Relaxed structures: Pm-3m KMgF3(110) on I-42d CuGaS2(101)

4 cells of KMgF3(110) on 3 of CuGaS2(101), with [1-12] along [1-3-1]; the film is strained by +5.0% and +0.7% in the plane and −1.7% along its normal. The learned potential PET-MAD placed the film on the substrate, for up to three pairs of terminations. DFT then relaxed up to 6 Å on each side of the interface, with the rest of the substrate held and the rest of the film rigid, and the same atoms of each slab alone.

The interface (30 Cu, 84 F, 30 Ga, 28 K, 28 Mg and 60 S atoms), relaxed in r2SCAN+rVV10:
260
Lattice="7.9583 5.8653 0 -7.9583 5.8653 0 0 0 56" pbc="T T F"
S -1.647 1.563 6.64
S -4.299 7.428 6.64
S 1.006 7.428 6.64
Cu -0.073 0.267 7.194
Cu -2.726 6.132 7.194
Cu 2.58 6.132 7.194
Cu -0.305 2.854 7.846
Cu -2.958 8.719 7.846
Cu 2.348 8.719 7.846
S -6.537 4.95 8.146
S -1.231 4.95 8.146
S 4.074 4.95 8.146
Ga -5.22 6.821 8.597
Ga 0.085 6.821 8.597
Ga 5.391 6.821 8.597
S 1.361 2.685 9.302
S -1.292 8.55 9.302
S 4.013 8.55 9.302
Ga -2.66 4.486 9.892
Ga 2.645 4.486 9.892
Ga -0.008 10.351 9.892
S -3.987 6.245 10.476
S 1.318 6.245 10.476
S 6.624 6.245 10.476
Cu 0.001 2.138 11.053
Cu -2.652 8.004 11.053
Cu 2.654 8.004 11.053
S -1.324 3.899 11.653
S 3.982 3.899 11.653
S 1.329 9.764 11.653
Cu -5.306 5.665 12.244
Cu 0 5.665 12.244
Cu 5.306 5.665 12.244
S 1.326 1.565 12.834
S -1.326 7.43 12.834
S 3.979 7.43 12.834
Ga -2.653 3.332 13.427
Ga 2.653 3.332 13.427
Ga 0 9.197 13.427
S -3.982 5.098 14.019
S 1.324 5.098 14.019
S 6.629 5.098 14.019
Ga 0 0.999 14.61
Ga -2.653 6.865 14.61
Ga 2.653 6.865 14.61
S -1.326 2.767 15.204
S -3.979 8.632 15.204
S 1.326 8.632 15.204
Cu -5.306 4.532 15.793
Cu 0 4.532 15.793
Cu 5.306 4.532 15.793
S -6.629 6.298 16.385
S -1.324 6.298 16.385
S 3.982 6.298 16.385
Cu -2.653 2.199 16.976
Cu 2.653 2.199 16.976
Cu 0 8.065 16.976
S -3.979 3.964 17.566
S 1.326 3.964 17.566
S -1.326 9.83 17.566
Ga -2.653 5.732 18.159
Ga 2.653 5.732 18.159
Ga 0 11.597 18.159
S -1.329 1.633 18.751
S -3.982 7.498 18.751
S 1.324 7.498 18.751
Ga 0 3.399 19.342
Ga -2.653 9.264 19.342
Ga 2.653 9.264 19.342
S -6.632 5.166 19.936
S -1.326 5.166 19.936
S 3.979 5.166 19.936
Cu -5.306 6.931 20.525
Cu 0 6.932 20.525
Cu 5.306 6.931 20.525
S 1.329 2.832 21.117
S -1.324 8.698 21.117
S 3.982 8.698 21.117
Cu -2.653 4.599 21.708
Cu 2.653 4.599 21.708
Cu 0 10.464 21.708
S -3.979 6.364 22.297
S 1.326 6.364 22.297
S 6.632 6.364 22.297
Ga 0 2.266 22.891
Ga -2.653 8.131 22.891
Ga 2.653 8.131 22.891
S -1.329 4.032 23.483
S 3.977 4.032 23.483
S 1.324 9.898 23.483
Ga -5.306 5.796 24.07
Ga 0.015 5.79 24.073
Ga 5.293 5.805 24.073
S 1.335 1.707 24.665
S -1.317 7.553 24.655
S 3.968 7.564 24.688
Cu -2.667 3.474 25.241
Cu 2.717 3.431 25.294
Cu 0.009 9.313 25.269
S 1.39 5.223 25.811
S 6.607 5.203 25.835
S -4.002 5.223 25.854
Cu -0.053 1.113 26.372
Cu -2.592 6.923 26.432
Cu 2.67 7.004 26.508
S -1.284 2.942 26.987
S -3.869 8.725 27.048
S 1.269 8.717 27.062
Ga -5.404 4.658 27.578
Ga 0.054 4.733 27.584
Ga 5.333 4.717 27.678
S -6.752 6.396 28.173
S -1.311 6.372 28.224
S 3.99 6.447 28.323
Ga 2.451 2.341 28.504
Ga -2.772 2.462 28.6
Ga -0.076 8.169 28.922
S 1.509 4.213 29.266
S -4.123 4.114 29.386
S -1.202 10.128 29.395
F -1.646 2.088 30.136
F 1.44 7.861 30.095
F -5.093 7.637 30.325
F -1.135 7.521 30.713
K -7.425 6.145 31.395
K 4.484 6.003 31.525
K -3.307 6.262 31.515
Mg 2.42 8.95 31.576
Mg 2.463 3.07 31.726
K 0.499 5.948 31.661
Mg -1.548 3.01 31.822
Mg -1.478 9.039 31.786
F -3.496 9.122 31.771
F -3.523 2.84 31.884
F 0.443 3.023 31.869
F 0.5 9.389 31.904
F -5.325 4.673 32.837
F 2.456 4.634 32.917
F -1.561 4.661 32.869
F 2.348 7.45 32.916
F 6.361 4.703 32.983
F -1.47 1.577 33.072
F -5.455 7.512 33.053
F -1.523 7.636 33.23
K -3.546 3.097 34.443
F -7.455 5.985 34.403
Mg -5.464 6.006 34.353
F -3.484 6.027 34.436
Mg -1.517 6.048 34.426
F 0.466 5.976 34.407
Mg 2.455 6.038 34.373
Mg 6.453 6.02 34.424
F 4.434 6.066 34.414
K -3.507 8.976 34.448
K 0.493 8.984 34.448
K 0.505 3.05 34.48
F -5.478 4.525 35.743
F -1.51 4.512 35.74
F -1.499 1.607 35.808
F 2.469 4.544 35.755
F -5.491 7.475 35.792
F 2.45 7.497 35.763
F -1.518 10.404 35.779
F -1.495 7.444 35.865
F -3.499 3.087 37.173
Mg -1.509 3.087 37.173
F 0.48 3.087 37.173
Mg 2.47 3.087 37.173
K -7.478 6.019 37.173
K -3.499 6.019 37.173
K 0.48 6.019 37.173
K 4.46 6.019 37.173
F -3.499 8.952 37.173
Mg -1.509 8.952 37.173
F 0.48 8.952 37.173
Mg 2.47 8.952 37.173
F -1.509 1.62 38.547
F -5.488 4.553 38.547
F -1.509 4.553 38.547
F 2.47 4.553 38.547
F -5.488 7.486 38.547
F -1.509 7.486 38.547
F 2.47 7.486 38.547
F -1.509 10.418 38.547
K -3.499 3.087 39.92
K 0.48 3.087 39.92
F -7.478 6.019 39.92
Mg -5.488 6.019 39.92
F -3.499 6.019 39.92
Mg -1.509 6.019 39.92
F 0.48 6.019 39.92
Mg 2.47 6.019 39.92
F 4.46 6.019 39.92
Mg 6.449 6.019 39.92
K -3.499 8.952 39.92
K 0.48 8.952 39.92
F -1.509 1.62 41.293
F -5.488 4.553 41.293
F -1.509 4.553 41.293
F 2.47 4.553 41.293
F -5.488 7.486 41.293
F -1.509 7.486 41.293
F 2.47 7.486 41.293
F -1.509 10.418 41.293
F -3.499 3.087 42.667
Mg -1.509 3.087 42.667
F 0.48 3.087 42.667
Mg 2.47 3.087 42.667
K -7.478 6.019 42.667
K -3.499 6.019 42.667
K 0.48 6.019 42.667
K 4.46 6.019 42.667
F -3.499 8.952 42.667
Mg -1.509 8.952 42.667
F 0.48 8.952 42.667
Mg 2.47 8.952 42.667
F -1.509 1.62 44.04
F -5.488 4.553 44.04
F -1.509 4.553 44.04
F 2.47 4.553 44.04
F -5.488 7.486 44.04
F -1.509 7.486 44.04
F 2.47 7.486 44.04
F -1.509 10.418 44.04
K -3.499 3.135 45.403
K 0.48 3.135 45.403
F -7.478 6.003 45.433
Mg -5.488 6.031 45.438
F -3.499 6.003 45.433
Mg -1.509 6.031 45.438
F 0.48 6.003 45.433
Mg 2.47 6.031 45.438
F 4.459 6.003 45.433
Mg 6.449 6.031 45.438
K -3.499 9 45.403
K 0.481 9 45.403
F -1.511 1.72 46.666
F -5.491 7.585 46.666
F -1.511 7.585 46.666
F 2.468 7.585 46.666
F -5.49 4.68 46.959
F -1.511 4.68 46.959
F 2.469 4.68 46.959
F -1.511 10.546 46.959
Mg -1.509 3.023 48.09
Mg 2.47 3.023 48.09
Mg -1.509 8.889 48.09
Mg 2.47 8.889 48.09
F -3.499 3.311 48.186
F 0.48 3.311 48.186
F 4.46 3.311 48.186
F 0.48 9.176 48.186
K -7.478 6.186 48.368
K -3.499 6.186 48.368
K 0.481 6.186 48.368
K 4.46 6.186 48.368
F -1.51 1.638 49.352
F -5.489 7.503 49.352
F -1.51 7.503 49.352
F 2.469 7.503 49.352

The strained slab of Pm-3m KMgF3(110) alone (84 F, 28 K and 28 Mg atoms), relaxed in r2SCAN+rVV10:
140
Lattice="7.9583 5.8653 0 -7.9583 5.8653 0 0 0 32" pbc="T T F"
F -1.497 1.623 6.576
F -5.478 7.487 6.577
F -1.497 7.487 6.577
F 2.481 7.488 6.577
K -7.467 6.174 7.528
K -3.487 6.177 7.53
K 0.492 6.177 7.534
K 4.471 6.179 7.529
Mg -1.497 3.009 7.83
Mg 2.482 3.009 7.83
F -3.487 3.28 7.75
F 0.492 3.283 7.751
Mg -1.497 8.874 7.829
Mg 2.482 8.875 7.829
F -3.487 9.145 7.75
F 0.492 9.148 7.75
F -5.477 4.681 8.932
F -1.497 4.681 8.932
F 2.482 4.681 8.932
F -1.497 10.546 8.932
F -1.497 1.724 9.271
F -5.476 7.59 9.272
F -1.495 7.59 9.272
F 2.482 7.59 9.272
K -3.486 3.108 10.519
K 0.493 3.106 10.52
F -7.465 5.988 10.478
Mg -5.476 6.011 10.471
F -3.486 5.989 10.477
Mg -1.496 6.011 10.471
F 0.493 5.987 10.478
Mg 2.483 6.011 10.471
F 4.472 5.988 10.478
Mg 6.462 6.011 10.471
K -3.486 8.974 10.518
K 0.493 8.975 10.519
F -5.475 4.499 11.818
F -1.496 4.499 11.819
F 2.483 4.499 11.819
F -1.496 10.364 11.819
F -1.496 1.563 11.919
F -5.475 7.428 11.919
F -1.496 7.428 11.919
F 2.483 7.428 11.919
F -3.485 3.066 13.252
Mg -1.496 3.066 13.252
F 0.494 3.066 13.252
Mg 2.484 3.066 13.252
K -7.464 5.999 13.252
K -3.485 5.999 13.252
K 0.494 5.999 13.252
K 4.473 5.999 13.252
F -3.485 8.931 13.252
Mg -1.496 8.931 13.252
F 0.494 8.931 13.252
Mg 2.484 8.931 13.252
F -1.496 1.6 14.625
F -5.475 4.532 14.625
F -1.496 4.532 14.625
F 2.484 4.532 14.625
F -5.475 7.465 14.625
F -1.496 7.465 14.625
F 2.484 7.465 14.625
F -1.496 10.398 14.625
K -3.485 3.066 15.999
K 0.494 3.066 15.999
F -7.464 5.999 15.999
Mg -5.475 5.999 15.999
F -3.485 5.999 15.999
Mg -1.496 5.999 15.999
F 0.494 5.999 15.999
Mg 2.484 5.999 15.999
F 4.473 5.999 15.999
Mg 6.463 5.999 15.999
K -3.485 8.931 15.999
K 0.494 8.931 15.999
F -1.496 1.6 17.372
F -5.475 4.532 17.372
F -1.496 4.532 17.372
F 2.484 4.532 17.372
F -5.475 7.465 17.372
F -1.496 7.465 17.372
F 2.484 7.465 17.372
F -1.496 10.398 17.372
F -3.485 3.066 18.745
Mg -1.496 3.066 18.745
F 0.494 3.066 18.745
Mg 2.484 3.066 18.745
K -7.464 5.999 18.745
K -3.485 5.999 18.745
K 0.494 5.999 18.745
K 4.473 5.999 18.745
F -3.485 8.931 18.745
Mg -1.496 8.931 18.745
F 0.494 8.931 18.745
Mg 2.484 8.931 18.745
F -1.496 1.6 20.119
F -5.475 4.532 20.119
F -1.496 4.532 20.119
F 2.484 4.532 20.119
F -5.475 7.465 20.119
F -1.496 7.465 20.119
F 2.484 7.465 20.119
F -1.496 10.398 20.119
K -3.485 3.114 21.482
K 0.494 3.114 21.482
F -7.465 5.982 21.512
Mg -5.474 6.01 21.517
F -3.486 5.982 21.512
Mg -1.495 6.01 21.517
F 0.494 5.982 21.512
Mg 2.484 6.01 21.517
F 4.473 5.982 21.512
Mg 6.463 6.01 21.517
K -3.485 8.98 21.482
K 0.494 8.98 21.482
F -1.498 1.7 22.745
F -5.477 7.565 22.745
F -1.498 7.565 22.745
F 2.481 7.565 22.745
F -5.476 4.66 23.037
F -1.497 4.66 23.037
F 2.482 4.66 23.037
F -1.497 10.525 23.037
Mg -1.495 3.003 24.169
Mg 2.484 3.003 24.169
Mg -1.495 8.868 24.169
Mg 2.484 8.868 24.169
F -3.485 3.291 24.265
F 0.494 3.291 24.265
F -3.485 9.156 24.265
F 0.494 9.156 24.265
K -7.464 6.166 24.447
K -3.485 6.166 24.447
K 0.494 6.166 24.447
K 4.473 6.166 24.447
F -1.496 1.617 25.43
F -5.476 7.483 25.43
F -1.497 7.483 25.43
F 2.483 7.483 25.43

The interface (30 Cu, 84 F, 30 Ga, 28 K, 28 Mg and 60 S atoms), relaxed in r2SCAN+rVV10:
260
Lattice="7.9583 5.8653 0 -7.9583 5.8653 0 0 0 56" pbc="T T F"
S -6.631 5.031 6.553
S -1.326 5.031 6.553
S 3.98 5.031 6.553
S 1.266 2.735 7.54
S -1.387 8.601 7.54
S 3.919 8.601 7.54
Ga -5.686 6.636 7.678
Ga -0.381 6.636 7.678
Ga 4.925 6.636 7.678
Ga -2.661 4.394 8.232
Ga 2.645 4.394 8.232
Ga -0.008 10.259 8.232
S -3.904 6.236 8.961
S 1.401 6.236 8.961
S 6.707 6.236 8.961
Cu 0.099 2.175 9.421
Cu -2.554 8.04 9.421
Cu 2.752 8.04 9.421
S -1.339 3.873 10.063
S 3.967 3.873 10.063
S 1.314 9.738 10.063
Cu -5.339 5.646 10.644
Cu -0.033 5.646 10.644
Cu 5.272 5.646 10.644
S 1.327 1.569 11.255
S -1.326 7.435 11.255
S 3.98 7.435 11.255
Ga -2.653 3.332 11.845
Ga 2.653 3.332 11.845
Ga 0 9.197 11.845
S -3.982 5.098 12.436
S 1.324 5.098 12.436
S 6.629 5.098 12.436
Ga 0 0.999 13.028
Ga -2.653 6.865 13.028
Ga 2.653 6.865 13.028
S -1.326 2.767 13.621
S -3.979 8.632 13.621
S 1.326 8.632 13.621
Cu -5.306 4.532 14.211
Cu 0 4.532 14.211
Cu 5.306 4.532 14.211
S -6.629 6.298 14.802
S -1.324 6.298 14.802
S 3.982 6.298 14.802
Cu -2.653 2.199 15.394
Cu 2.653 2.199 15.394
Cu 0 8.065 15.394
S -3.979 3.964 15.983
S 1.326 3.964 15.983
S -1.326 9.83 15.983
Ga -2.653 5.732 16.577
Ga 2.653 5.732 16.577
Ga 0 11.597 16.577
S -1.329 1.633 17.168
S -3.982 7.498 17.168
S 1.324 7.498 17.168
Ga 0 3.399 17.759
Ga -2.653 9.264 17.759
Ga 2.653 9.264 17.759
S -6.632 5.166 18.353
S -1.326 5.166 18.353
S 3.979 5.166 18.353
Cu -5.306 6.931 18.942
Cu 0 6.932 18.942
Cu 5.306 6.931 18.942
S 1.329 2.832 19.534
S -1.324 8.698 19.534
S 3.982 8.698 19.534
Cu -2.653 4.599 20.125
Cu 2.653 4.599 20.125
Cu 0 10.464 20.125
S -3.979 6.364 20.715
S 1.326 6.364 20.715
S 6.632 6.364 20.715
Ga 0 2.266 21.308
Ga -2.653 8.131 21.308
Ga 2.653 8.131 21.308
S -1.329 4.032 21.9
S 3.977 4.032 21.9
S 1.324 9.898 21.9
Ga -5.306 5.798 22.491
Ga 0 5.798 22.491
Ga 5.306 5.799 22.491
S 1.326 1.701 23.085
S -1.326 7.566 23.085
S 3.979 7.566 23.085
Cu -2.653 3.466 23.674
Cu 2.653 3.466 23.674
Cu 0 9.331 23.674
S 1.341 5.247 24.24
S 6.658 5.255 24.248
S -3.974 5.243 24.264
Cu 0.004 1.162 24.877
Cu -2.61 6.982 24.888
Cu 2.672 7.001 24.879
S -3.929 8.772 25.405
S -1.349 2.914 25.453
S 1.315 8.745 25.45
Ga -5.33 4.654 26.01
Ga -0.006 4.667 25.988
Ga 5.344 4.665 26.02
S -6.586 6.478 26.621
S 4.045 6.463 26.624
S -1.286 6.447 26.673
Ga 2.786 2.327 27.238
Ga -2.605 2.373 27.305
Ga 0.09 8.19 27.331
S 1.43 4.138 27.666
S -3.999 4.149 27.797
S -1.182 10.075 27.765
Cu 2.378 6.147 28.018
Cu -0.252 0.407 28.113
Cu -2.914 6.091 28.128
Cu -2.767 9.214 28.928
Cu -0.007 3.252 29.038
Cu 2.377 9.27 29.043
S -1.578 1.812 29.226
S 1.11 7.498 29.248
S -4.164 7.61 29.164
F 1.245 10.473 30.469
F 1.02 4.353 30.568
F 5.081 4.598 30.62
F -2.723 4.653 30.588
K -0.807 5.992 31.569
K 3.087 5.953 31.559
K -4.77 5.874 31.684
K 7.133 5.883 31.687
F 3.168 8.867 31.7
Mg -2.765 3.193 31.796
F -0.866 8.897 31.785
Mg 1.137 9.031 31.755
Mg -2.866 9.06 31.915
F -0.806 2.996 32.024
F 3.126 3.105 32
Mg 1.16 3.159 32.004
F 1.194 1.487 32.997
F -2.82 7.409 32.992
F 1.163 7.447 32.976
F 5.095 7.408 32.962
F 1.156 10.372 33.21
F -2.856 4.505 33.276
F 5.176 4.528 33.31
F 1.157 4.573 33.302
Mg -6.795 6.056 34.516
F -4.809 6.079 34.538
Mg -2.821 6.07 34.513
F -0.834 6.118 34.523
Mg 1.156 6.107 34.524
F 3.145 6.114 34.529
Mg 5.135 6.098 34.512
F 7.131 6.107 34.521
K -0.816 8.992 34.549
K 3.147 8.98 34.509
K -0.861 3.165 34.609
K 3.16 3.165 34.621
F 1.161 1.725 35.863
F -2.823 7.595 35.862
F 1.157 7.601 35.865
F 5.138 7.601 35.861
F 1.152 10.507 35.933
F -2.81 4.662 35.956
F 1.156 4.67 35.961
F 5.134 4.672 35.961
Mg -2.821 3.166 37.297
F -0.832 3.166 37.297
Mg 1.158 3.166 37.297
F 3.147 3.166 37.297
K -4.811 6.098 37.297
K -0.832 6.098 37.297
K 3.147 6.098 37.297
K 7.127 6.098 37.297
Mg -2.821 9.031 37.297
F -0.832 9.031 37.297
Mg 1.158 9.031 37.297
F 3.147 9.031 37.297
F 1.158 1.699 38.671
F -2.821 4.632 38.671
F 1.158 4.632 38.671
F 5.137 4.632 38.671
F -2.821 7.564 38.671
F 1.158 7.564 38.671
F 5.137 7.564 38.671
F 1.158 10.497 38.671
K -0.832 3.166 40.044
K 3.147 3.166 40.044
Mg -6.8 6.098 40.044
F -4.811 6.098 40.044
Mg -2.821 6.098 40.044
F -0.832 6.098 40.044
Mg 1.158 6.098 40.044
F 3.147 6.098 40.044
Mg 5.137 6.098 40.044
F 7.127 6.098 40.044
K -0.832 9.031 40.044
K 3.147 9.031 40.044
F 1.158 1.699 41.417
F -2.821 4.632 41.417
F 1.158 4.632 41.417
F 5.137 4.632 41.417
F -2.821 7.564 41.417
F 1.158 7.564 41.417
F 5.137 7.564 41.417
F 1.158 10.497 41.417
Mg -2.821 3.166 42.791
F -0.832 3.166 42.791
Mg 1.158 3.166 42.791
F 3.147 3.166 42.791
K -4.811 6.098 42.791
K -0.832 6.098 42.791
K 3.147 6.098 42.791
K 7.127 6.098 42.791
Mg -2.821 9.031 42.791
F -0.832 9.031 42.791
Mg 1.158 9.031 42.791
F 3.147 9.031 42.791
F 1.158 1.699 44.164
F -2.821 4.632 44.164
F 1.158 4.632 44.164
F 5.137 4.632 44.164
F -2.821 7.564 44.164
F 1.158 7.564 44.164
F 5.137 7.564 44.164
F 1.158 10.497 44.164
K -0.832 3.117 45.527
K 3.147 3.117 45.527
K -0.832 8.982 45.527
K 3.148 8.983 45.527
Mg -6.8 6.087 45.562
F -4.811 6.114 45.557
Mg -2.821 6.087 45.562
F -0.832 6.114 45.557
Mg 1.158 6.087 45.562
F 3.147 6.114 45.557
Mg 5.137 6.087 45.562
F 7.126 6.115 45.557
F -2.823 4.532 46.79
F 1.156 4.532 46.79
F 5.135 4.532 46.79
F 1.156 10.397 46.79
F 1.157 1.572 47.083
F -2.823 7.437 47.083
F 1.157 7.437 47.083
F 5.136 7.437 47.083
Mg -2.821 3.229 48.214
Mg 1.158 3.229 48.214
Mg -2.821 9.094 48.214
Mg 1.158 9.094 48.214
F -0.832 2.941 48.31
F 3.147 2.941 48.31
F -0.832 8.806 48.31
F 3.147 8.806 48.31
K -4.811 5.931 48.492
K -0.832 5.931 48.492
K 3.148 5.931 48.492
K 7.127 5.931 48.492
F -2.822 4.614 49.475
F 1.157 4.614 49.475
F 5.136 4.614 49.475
F 1.157 10.48 49.475
